Relaxed structures from a DFT study of a neutral Ge atom on Si's site in clean Si(001)-2×1, strained by +1.5% in its plane

They can include metastable forms and reference structures, such as a clean host or a free molecule. Learned potentials proposed many of the starting structures, and made any amorphous part.

A slab (GeH32Si223), relaxed in r2SCAN+rVV10 with the first 64 atoms held:
256
Lattice="15.6054 0 0 0 15.6054 0 0 0 30" pbc="T T F"
H 1.144 1.951 6
H 2.758 1.951 6
H 5.045 1.951 6
H 6.659 1.951 6
H 8.946 1.951 6
H 10.56 1.951 6
H 12.848 1.951 6
H 14.462 1.951 6
H 1.144 5.852 6
H 2.758 5.852 6
H 5.045 5.852 6
H 6.659 5.852 6
H 8.946 5.852 6
H 10.56 5.852 6
H 12.848 5.852 6
H 14.462 5.852 6
H 1.144 9.753 6
H 2.758 9.753 6
H 5.045 9.753 6
H 6.659 9.753 6
H 8.946 9.753 6
H 10.56 9.753 6
H 12.848 9.753 6
H 14.462 9.753 6
H 1.144 13.655 6
H 2.758 13.655 6
H 5.045 13.655 6
H 6.659 13.655 6
H 8.946 13.655 6
H 10.56 13.655 6
H 12.848 13.655 6
H 14.462 13.655 6
Si 0 1.951 6.955
Si 3.901 1.951 6.955
Si 7.803 1.951 6.955
Si 11.704 1.951 6.955
Si 0 5.852 6.955
Si 3.901 5.852 6.955
Si 7.803 5.852 6.955
Si 11.704 5.852 6.955
Si 0 9.753 6.955
Si 3.901 9.753 6.955
Si 7.803 9.753 6.955
Si 11.704 9.753 6.955
Si 0 13.655 6.955
Si 3.901 13.655 6.955
Si 7.803 13.655 6.955
Si 11.704 13.655 6.955
Si 0 0 8.3
Si 3.901 0 8.3
Si 7.803 0 8.3
Si 11.704 0 8.3
Si 0 3.901 8.3
Si 3.901 3.901 8.3
Si 7.803 3.901 8.3
Si 11.704 3.901 8.3
Si 0 7.803 8.3
Si 3.901 7.803 8.3
Si 7.803 7.803 8.3
Si 11.704 7.803 8.3
Si 0 11.704 8.3
Si 3.901 11.704 8.3
Si 7.803 11.704 8.3
Si 11.704 11.704 8.3
Si 1.95 0 9.639
Si 5.852 0 9.646
Si 9.753 0 9.639
Si 13.655 0 9.645
Si 1.951 3.901 9.639
Si 5.852 3.901 9.646
Si 9.754 3.901 9.639
Si 13.655 3.901 9.646
Si 1.95 7.803 9.639
Si 5.852 7.803 9.646
Si 9.753 7.803 9.639
Si 13.655 7.803 9.646
Si 1.951 11.704 9.639
Si 5.852 11.704 9.646
Si 9.754 11.704 9.639
Si 13.655 11.704 9.646
Si 13.655 1.95 10.992
Si 1.951 1.95 10.979
Si 5.852 1.95 10.993
Si 9.753 1.95 10.979
Si 1.951 5.852 10.979
Si 5.852 5.852 10.993
Si 9.753 5.852 10.979
Si 13.655 5.852 10.992
Si 1.951 9.753 10.979
Si 5.852 9.753 10.993
Si 9.753 9.753 10.979
Si 13.655 9.753 10.993
Si 1.951 13.655 10.979
Si 5.852 13.655 10.993
Si 9.753 13.655 10.979
Si 13.655 13.655 10.992
Si 0.008 1.95 12.328
Si 11.696 1.95 12.328
Si 3.893 1.95 12.329
Si 7.811 1.95 12.329
Si 0.008 5.851 12.329
Si 3.893 5.853 12.329
Si 7.811 5.851 12.329
Si 11.696 5.852 12.329
Si 0.008 9.754 12.329
Si 3.893 9.753 12.329
Si 7.811 9.753 12.329
Si 11.696 9.753 12.329
Si 0.008 13.655 12.328
Si 3.893 13.656 12.329
Si 7.811 13.654 12.329
Si 11.696 13.656 12.328
Si 0.017 0 13.673
Si 3.893 0 13.674
Si 7.819 0 13.673
Si 11.695 0 13.674
Si 0.007 3.9 13.672
Si 3.885 3.901 13.672
Si 7.811 3.901 13.674
Si 11.689 3.901 13.671
Si 0.016 7.802 13.672
Si 3.893 7.803 13.674
Si 7.819 7.802 13.672
Si 11.696 7.803 13.674
Si 0.007 11.705 13.672
Si 3.885 11.705 13.672
Si 7.811 11.704 13.674
Si 11.689 11.705 13.671
Si 1.955 0 15.045
Si 5.858 0 14.99
Si 9.757 0 15.045
Si 13.661 0 14.99
Si 1.945 3.899 15.042
Si 5.846 3.901 14.989
Si 9.751 3.9 15.042
Si 13.649 3.901 14.989
Si 1.954 7.803 15.044
Si 5.858 7.803 14.989
Si 9.758 7.803 15.044
Si 13.661 7.803 14.989
Si 1.945 11.706 15.042
Si 5.846 11.704 14.989
Si 9.751 11.706 15.042
Si 13.649 11.704 14.989
Si 5.852 1.951 16.322
Si 13.655 1.951 16.322
Si 5.852 5.852 16.321
Si 13.655 5.852 16.322
Si 5.852 9.753 16.321
Si 13.655 9.753 16.321
Si 5.852 13.654 16.322
Si 13.655 13.655 16.322
Si 1.951 1.951 16.401
Si 9.753 1.951 16.401
Si 1.948 5.849 16.396
Si 9.756 5.849 16.396
Si 1.948 9.756 16.396
Si 9.756 9.756 16.397
Si 1.951 13.655 16.4
Si 9.753 13.655 16.4
Si 3.943 1.95 17.706
Si 11.745 1.949 17.704
Si 7.761 1.952 17.706
Si 15.564 1.952 17.705
Si 3.939 5.849 17.699
Si 7.765 5.847 17.7
Si 11.746 5.853 17.705
Si 15.564 5.851 17.705
Si 3.939 9.756 17.699
Si 7.765 9.759 17.7
Si 11.746 9.752 17.705
Si 15.564 9.755 17.705
Si 3.943 13.655 17.706
Si 7.761 13.654 17.706
Si 11.745 13.655 17.705
Si 15.564 13.654 17.705
Si 7.717 0 19.046
Si 15.521 0 19.044
Si 3.987 3.901 19.047
Si 11.79 3.901 19.045
Si 3.906 7.802 19.031
Si 7.743 7.803 19.026
Si 15.516 7.803 19.046
Si 3.987 11.703 19.047
Si 11.79 11.703 19.045
Si 3.935 0 19.053
Si 11.736 0 19.051
Si 7.77 3.902 19.053
Si 15.573 3.902 19.052
Si 11.74 7.802 19.052
Si 7.77 11.704 19.053
Si 15.573 11.704 19.052
Si 1.915 0 20.265
Si 9.717 0 20.265
Si 1.987 3.901 20.265
Si 9.79 3.901 20.265
Si 1.908 7.803 20.267
Si 9.723 7.803 20.266
Si 1.987 11.704 20.265
Si 9.79 11.704 20.265
Si 5.823 0 20.517
Si 13.625 0 20.512
Si 5.881 3.895 20.518
Si 13.684 3.902 20.514
Ge 5.82 7.802 20.522
Si 13.625 7.802 20.515
Si 5.881 11.711 20.518
Si 13.684 11.704 20.514
Si 1.951 1.95 21.579
Si 9.754 1.951 21.579
Si 1.952 5.85 21.581
Si 9.751 5.851 21.581
Si 1.952 9.755 21.581
Si 9.751 9.754 21.581
Si 1.951 13.655 21.579
Si 9.754 13.655 21.579
Si 5.852 1.947 21.911
Si 13.655 1.95 21.905
Si 5.852 5.822 21.935
Si 13.654 5.852 21.907
Si 5.852 9.784 21.935
Si 13.654 9.753 21.907
Si 5.852 13.658 21.91
Si 13.655 13.656 21.905
Si 0.121 1.845 23.117
Si 7.928 1.847 23.121
Si 3.777 2.054 23.122
Si 11.583 2.054 23.118
Si 3.773 5.741 23.131
Si 11.58 5.749 23.12
Si 7.929 5.948 23.13
Si 0.122 5.952 23.118
Si 0.122 9.651 23.119
Si 7.929 9.657 23.13
Si 3.773 9.866 23.131
Si 11.581 9.858 23.12
Si 3.777 13.552 23.122
Si 11.583 13.553 23.118
Si 0.121 13.758 23.117
Si 7.928 13.757 23.121
Si 2.896 0.001 23.845
Si 10.704 0.001 23.845
Si 0.997 3.897 23.848
Si 2.903 7.803 23.848
Si 10.703 7.804 23.848
Si 0.997 11.706 23.848
Si 8.813 3.897 23.854
Si 8.814 11.707 23.854
Si 0.672 -0.001 24.534
Si 8.481 -0.001 24.535
Si 3.217 3.895 24.544
Si 11.038 3.899 24.537
Si 0.678 7.802 24.528
Si 8.479 7.802 24.538
Si 3.218 11.711 24.544
Si 11.039 11.707 24.537

A slab (GeH32Si223), relaxed in r2SCAN+rVV10 with the first 64 atoms held:
256
Lattice="15.6054 0 0 0 15.6054 0 0 0 30" pbc="T T F"
H 1.144 1.951 6
H 2.758 1.951 6
H 5.045 1.951 6
H 6.659 1.951 6
H 8.946 1.951 6
H 10.56 1.951 6
H 12.848 1.951 6
H 14.462 1.951 6
H 1.144 5.852 6
H 2.758 5.852 6
H 5.045 5.852 6
H 6.659 5.852 6
H 8.946 5.852 6
H 10.56 5.852 6
H 12.848 5.852 6
H 14.462 5.852 6
H 1.144 9.753 6
H 2.758 9.753 6
H 5.045 9.753 6
H 6.659 9.753 6
H 8.946 9.753 6
H 10.56 9.753 6
H 12.848 9.753 6
H 14.462 9.753 6
H 1.144 13.655 6
H 2.758 13.655 6
H 5.045 13.655 6
H 6.659 13.655 6
H 8.946 13.655 6
H 10.56 13.655 6
H 12.848 13.655 6
H 14.462 13.655 6
Si 0 1.951 6.955
Si 3.901 1.951 6.955
Si 7.803 1.951 6.955
Si 11.704 1.951 6.955
Si 0 5.852 6.955
Si 3.901 5.852 6.955
Si 7.803 5.852 6.955
Si 11.704 5.852 6.955
Si 0 9.753 6.955
Si 3.901 9.753 6.955
Si 7.803 9.753 6.955
Si 11.704 9.753 6.955
Si 0 13.655 6.955
Si 3.901 13.655 6.955
Si 7.803 13.655 6.955
Si 11.704 13.655 6.955
Si 0 0 8.3
Si 3.901 0 8.3
Si 7.803 0 8.3
Si 11.704 0 8.3
Si 0 3.901 8.3
Si 3.901 3.901 8.3
Si 7.803 3.901 8.3
Si 11.704 3.901 8.3
Si 0 7.803 8.3
Si 3.901 7.803 8.3
Si 7.803 7.803 8.3
Si 11.704 7.803 8.3
Si 0 11.704 8.3
Si 3.901 11.704 8.3
Si 7.803 11.704 8.3
Si 11.704 11.704 8.3
Si 1.951 0 9.638
Si 5.852 0 9.646
Si 9.754 0 9.638
Si 13.655 0 9.646
Si 1.95 3.901 9.638
Si 5.852 3.901 9.647
Si 9.753 3.901 9.639
Si 13.655 3.901 9.647
Si 1.951 7.803 9.638
Si 5.852 7.803 9.646
Si 9.754 7.803 9.639
Si 13.655 7.803 9.646
Si 1.95 11.704 9.638
Si 5.852 11.704 9.647
Si 9.753 11.704 9.639
Si 13.655 11.704 9.647
Si 1.951 1.95 10.977
Si 5.852 1.951 10.993
Si 9.753 1.95 10.979
Si 13.655 1.951 10.993
Si 1.951 5.852 10.978
Si 5.852 5.852 10.993
Si 9.753 5.852 10.979
Si 13.655 5.852 10.993
Si 1.951 9.753 10.978
Si 5.852 9.753 10.993
Si 9.753 9.753 10.979
Si 13.655 9.753 10.993
Si 1.951 13.655 10.977
Si 5.852 13.655 10.993
Si 9.753 13.655 10.979
Si 13.655 13.655 10.993
Si 0.009 1.949 12.328
Si 7.811 1.95 12.33
Si 3.892 1.95 12.328
Si 11.695 1.951 12.329
Si 0.009 5.852 12.329
Si 3.892 5.852 12.329
Si 7.811 5.852 12.329
Si 11.695 5.852 12.329
Si 0.009 9.753 12.329
Si 3.892 9.754 12.329
Si 7.811 9.753 12.329
Si 11.695 9.754 12.329
Si 0.009 13.656 12.328
Si 3.892 13.655 12.328
Si 7.812 13.655 12.329
Si 11.695 13.655 12.329
Si 0.008 0 13.674
Si 3.885 0 13.673
Si 7.811 0 13.674
Si 11.687 0 13.673
Si 0.018 3.9 13.67
Si 3.892 3.901 13.672
Si 7.819 3.901 13.672
Si 11.695 3.902 13.674
Si 0.009 7.802 13.673
Si 3.885 7.803 13.672
Si 7.811 7.802 13.674
Si 11.688 7.803 13.672
Si 0.018 11.705 13.67
Si 3.892 11.705 13.672
Si 7.819 11.704 13.672
Si 11.695 11.704 13.674
Si 1.946 0 15.045
Si 5.846 0 14.99
Si 9.749 0 15.045
Si 13.648 0 14.99
Si 1.955 3.901 15.044
Si 5.856 3.9 14.986
Si 9.757 3.902 15.045
Si 13.663 3.899 14.986
Si 1.947 7.803 15.045
Si 5.846 7.803 14.989
Si 9.749 7.803 15.044
Si 13.649 7.803 14.988
Si 1.955 11.704 15.044
Si 5.856 11.705 14.986
Si 9.757 11.703 15.045
Si 13.663 11.706 14.986
Si 5.851 1.951 16.321
Si 13.654 1.951 16.322
Si 5.849 5.849 16.318
Si 13.658 5.849 16.317
Si 5.849 9.756 16.318
Si 13.658 9.756 16.317
Si 5.851 13.654 16.321
Si 13.654 13.654 16.321
Si 1.95 1.951 16.401
Si 9.753 1.951 16.401
Si 1.951 5.852 16.4
Si 9.754 5.853 16.401
Si 1.951 9.754 16.4
Si 9.754 9.752 16.401
Si 1.95 13.654 16.401
Si 9.753 13.654 16.401
Si 3.943 1.951 17.705
Si 7.76 1.951 17.705
Si 11.745 1.952 17.705
Si 15.563 1.95 17.705
Si 11.751 5.847 17.7
Si 3.943 5.85 17.705
Si 7.757 5.851 17.701
Si 15.564 5.853 17.704
Si 3.943 9.754 17.705
Si 7.757 9.755 17.701
Si 11.751 9.757 17.7
Si 15.564 9.753 17.704
Si 3.943 13.653 17.705
Si 7.76 13.655 17.705
Si 11.745 13.652 17.705
Si 15.563 13.656 17.705
Si 3.986 -0.001 19.045
Si 7.767 0 19.049
Si 11.789 0 19.045
Si 7.716 3.903 19.047
Si 15.519 3.902 19.045
Si 3.985 7.802 19.045
Si 7.744 7.803 19.037
Si 11.821 7.802 19.026
Si 7.717 11.703 19.047
Si 15.519 11.704 19.045
Si 15.572 0 19.051
Si 3.934 3.901 19.052
Si 11.737 3.902 19.053
Si 15.576 7.803 19.051
Si 3.934 11.704 19.052
Si 11.737 11.703 19.053
Si 1.986 0 20.264
Si 9.786 0 20.261
Si 1.914 3.901 20.264
Si 9.717 3.894 20.267
Si 1.987 7.803 20.263
Ge 9.796 7.803 20.267
Si 1.914 11.704 20.264
Si 9.717 11.712 20.267
Si 5.881 0 20.515
Si 13.683 0 20.514
Si 5.822 3.901 20.516
Si 13.625 3.901 20.516
Si 5.875 7.803 20.517
Si 13.692 7.803 20.516
Si 5.822 11.704 20.516
Si 13.625 11.704 20.516
Si 9.752 1.944 21.576
Si 1.95 1.95 21.578
Si 9.752 5.822 21.607
Si 1.95 5.852 21.578
Si 1.951 9.753 21.578
Si 9.753 9.783 21.606
Si 1.95 13.655 21.578
Si 9.752 13.661 21.577
Si 5.852 1.95 21.907
Si 13.653 1.95 21.907
Si 5.852 5.851 21.91
Si 13.655 5.852 21.909
Si 5.852 9.754 21.91
Si 13.655 9.754 21.909
Si 5.852 13.655 21.908
Si 13.653 13.655 21.907
Si 3.778 1.848 23.118
Si 11.578 1.848 23.115
Si 0.122 2.052 23.118
Si 7.926 2.052 23.118
Si 0.123 5.747 23.119
Si 7.92 5.745 23.133
Si 3.778 5.955 23.119
Si 11.589 5.953 23.136
Si 3.777 9.651 23.119
Si 11.589 9.654 23.136
Si 0.124 9.855 23.118
Si 7.92 9.859 23.132
Si 0.122 13.551 23.118
Si 7.926 13.552 23.119
Si 3.778 13.758 23.119
Si 11.578 13.76 23.115
Si 1.001 -0.001 23.845
Si 8.806 -0.001 23.844
Si 2.899 3.901 23.845
Si 1.002 7.801 23.845
Si 2.898 11.705 23.845
Si 10.706 3.903 23.853
Si 8.802 7.802 23.852
Si 10.706 11.705 23.853
Si 3.226 0 24.533
Si 11.029 0.001 24.535
Si 0.675 3.899 24.533
Si 8.479 3.894 24.541
Si 3.226 7.803 24.534
Si 11.026 7.803 24.54
Si 0.674 11.703 24.533
Si 8.479 11.71 24.541

A slab (GeH32Si223), relaxed in r2SCAN+rVV10 with the first 64 atoms held:
256
Lattice="15.6054 0 0 0 15.6054 0 0 0 30" pbc="T T F"
H 1.144 1.951 6
H 2.758 1.951 6
H 5.045 1.951 6
H 6.659 1.951 6
H 8.946 1.951 6
H 10.56 1.951 6
H 12.848 1.951 6
H 14.462 1.951 6
H 1.144 5.852 6
H 2.758 5.852 6
H 5.045 5.852 6
H 6.659 5.852 6
H 8.946 5.852 6
H 10.56 5.852 6
H 12.848 5.852 6
H 14.462 5.852 6
H 1.144 9.753 6
H 2.758 9.753 6
H 5.045 9.753 6
H 6.659 9.753 6
H 8.946 9.753 6
H 10.56 9.753 6
H 12.848 9.753 6
H 14.462 9.753 6
H 1.144 13.655 6
H 2.758 13.655 6
H 5.045 13.655 6
H 6.659 13.655 6
H 8.946 13.655 6
H 10.56 13.655 6
H 12.848 13.655 6
H 14.462 13.655 6
Si 0 1.951 6.955
Si 3.901 1.951 6.955
Si 7.803 1.951 6.955
Si 11.704 1.951 6.955
Si 0 5.852 6.955
Si 3.901 5.852 6.955
Si 7.803 5.852 6.955
Si 11.704 5.852 6.955
Si 0 9.753 6.955
Si 3.901 9.753 6.955
Si 7.803 9.753 6.955
Si 11.704 9.753 6.955
Si 0 13.655 6.955
Si 3.901 13.655 6.955
Si 7.803 13.655 6.955
Si 11.704 13.655 6.955
Si 0 0 8.3
Si 3.901 0 8.3
Si 7.803 0 8.3
Si 11.704 0 8.3
Si 0 3.901 8.3
Si 3.901 3.901 8.3
Si 7.803 3.901 8.3
Si 11.704 3.901 8.3
Si 0 7.803 8.3
Si 3.901 7.803 8.3
Si 7.803 7.803 8.3
Si 11.704 7.803 8.3
Si 0 11.704 8.3
Si 3.901 11.704 8.3
Si 7.803 11.704 8.3
Si 11.704 11.704 8.3
Si 1.95 0 9.638
Si 5.852 0 9.646
Si 9.753 0 9.638
Si 13.654 0 9.646
Si 1.951 3.901 9.638
Si 5.852 3.901 9.647
Si 9.754 3.901 9.639
Si 13.655 3.901 9.647
Si 1.95 7.803 9.638
Si 5.852 7.803 9.646
Si 9.753 7.803 9.639
Si 13.655 7.803 9.646
Si 1.951 11.704 9.638
Si 5.852 11.704 9.647
Si 9.754 11.704 9.639
Si 13.655 11.704 9.647
Si 1.951 1.95 10.977
Si 5.852 1.951 10.993
Si 9.753 1.95 10.979
Si 13.655 1.951 10.993
Si 1.951 5.852 10.978
Si 5.852 5.852 10.993
Si 9.753 5.852 10.979
Si 13.655 5.852 10.993
Si 1.951 9.753 10.978
Si 5.852 9.753 10.993
Si 9.753 9.753 10.979
Si 13.655 9.753 10.993
Si 1.951 13.655 10.977
Si 5.852 13.655 10.993
Si 9.753 13.655 10.979
Si 13.655 13.655 10.993
Si 0.009 1.95 12.328
Si 3.892 1.95 12.328
Si 7.812 1.951 12.329
Si 11.695 1.95 12.33
Si 0.009 5.851 12.329
Si 3.892 5.852 12.329
Si 7.811 5.851 12.329
Si 11.695 5.853 12.329
Si 0.009 9.753 12.329
Si 3.892 9.753 12.329
Si 7.811 9.753 12.329
Si 11.695 9.753 12.329
Si 0.009 13.655 12.328
Si 3.892 13.656 12.328
Si 7.812 13.654 12.329
Si 11.695 13.655 12.329
Si 0.017 0 13.673
Si 3.893 0 13.674
Si 7.82 0 13.673
Si 11.696 0 13.674
Si 0.01 3.9 13.672
Si 3.883 3.9 13.67
Si 7.811 3.901 13.674
Si 11.687 3.902 13.672
Si 0.017 7.802 13.672
Si 3.892 7.803 13.673
Si 7.819 7.802 13.672
Si 11.696 7.803 13.674
Si 0.01 11.705 13.672
Si 3.883 11.706 13.67
Si 7.811 11.704 13.674
Si 11.687 11.704 13.672
Si 1.955 0 15.045
Si 5.858 0 14.99
Si 9.758 0 15.045
Si 13.661 0 14.99
Si 1.947 3.901 15.044
Si 5.844 3.899 14.986
Si 9.749 3.902 15.045
Si 13.65 3.9 14.986
Si 1.955 7.803 15.045
Si 5.857 7.803 14.988
Si 9.757 7.803 15.044
Si 13.661 7.803 14.989
Si 1.947 11.704 15.044
Si 5.844 11.706 14.986
Si 9.749 11.703 15.045
Si 13.65 11.705 14.986
Si 5.852 1.951 16.321
Si 13.655 1.951 16.321
Si 5.849 5.849 16.317
Si 13.657 5.849 16.318
Si 5.849 9.756 16.317
Si 13.657 9.756 16.318
Si 5.852 13.654 16.322
Si 13.655 13.654 16.321
Si 1.951 1.951 16.401
Si 9.754 1.951 16.401
Si 1.95 5.852 16.4
Si 9.753 5.853 16.401
Si 1.95 9.754 16.4
Si 9.753 9.752 16.401
Si 1.951 13.654 16.401
Si 9.754 13.654 16.401
Si 3.943 1.949 17.705
Si 7.761 1.953 17.705
Si 11.747 1.95 17.705
Si 15.564 1.952 17.705
Si 7.756 5.848 17.7
Si 3.943 5.852 17.704
Si 11.75 5.85 17.701
Si 15.564 5.851 17.705
Si 3.943 9.752 17.704
Si 7.756 9.758 17.7
Si 11.75 9.754 17.701
Si 15.564 9.755 17.705
Si 3.943 13.655 17.705
Si 7.761 13.653 17.705
Si 11.746 13.654 17.705
Si 15.564 13.654 17.705
Si 7.718 0 19.045
Si 11.739 0 19.05
Si 15.52 0 19.045
Si 3.987 3.901 19.045
Si 11.79 3.902 19.047
Si 7.686 7.803 19.026
Si 11.763 7.802 19.037
Si 15.522 7.803 19.045
Si 3.987 11.703 19.045
Si 11.79 11.702 19.047
Si 3.935 0 19.051
Si 7.77 3.903 19.053
Si 15.573 3.902 19.052
Si 3.93 7.802 19.051
Si 7.77 11.703 19.053
Si 15.573 11.704 19.052
Si 1.915 0 20.264
Si 9.72 0 20.261
Si 1.987 3.901 20.264
Si 9.79 3.894 20.267
Si 1.914 7.803 20.264
Ge 9.711 7.802 20.267
Si 1.987 11.704 20.264
Si 9.79 11.711 20.267
Si 5.824 0 20.514
Si 13.626 0 20.515
Si 5.881 3.901 20.516
Si 13.684 3.902 20.516
Si 5.815 7.802 20.516
Si 13.632 7.802 20.517
Si 5.882 11.704 20.516
Si 13.685 11.704 20.516
Si 9.754 1.944 21.577
Si 1.951 1.951 21.578
Si 9.753 5.822 21.607
Si 1.95 5.852 21.578
Si 1.95 9.753 21.578
Si 9.754 9.783 21.607
Si 1.951 13.655 21.578
Si 9.754 13.661 21.576
Si 5.853 1.95 21.907
Si 13.655 1.95 21.908
Si 5.851 5.852 21.909
Si 13.655 5.851 21.91
Si 5.851 9.754 21.909
Si 13.655 9.754 21.91
Si 5.853 13.655 21.907
Si 13.655 13.655 21.908
Si 0.124 1.846 23.118
Si 7.928 1.846 23.115
Si 3.78 2.054 23.118
Si 11.581 2.054 23.119
Si 3.777 5.75 23.119
Si 11.586 5.747 23.132
Si 0.124 5.954 23.119
Si 7.917 5.951 23.136
Si 0.124 9.65 23.119
Si 7.918 9.653 23.136
Si 3.778 9.857 23.119
Si 11.587 9.86 23.133
Si 3.779 13.553 23.118
Si 11.581 13.553 23.118
Si 0.124 13.757 23.118
Si 7.928 13.758 23.115
Si 2.9 0.001 23.845
Si 10.701 0.001 23.844
Si 1.003 3.9 23.845
Si 2.899 7.804 23.845
Si 1.003 11.704 23.845
Si 8.8 3.9 23.854
Si 10.705 7.804 23.853
Si 8.801 11.703 23.853
Si 0.676 -0.001 24.534
Si 8.477 -0.001 24.535
Si 3.227 3.901 24.533
Si 11.027 3.896 24.54
Si 0.675 7.802 24.534
Si 8.48 7.802 24.539
Si 3.227 11.705 24.534
Si 11.028 11.711 24.541
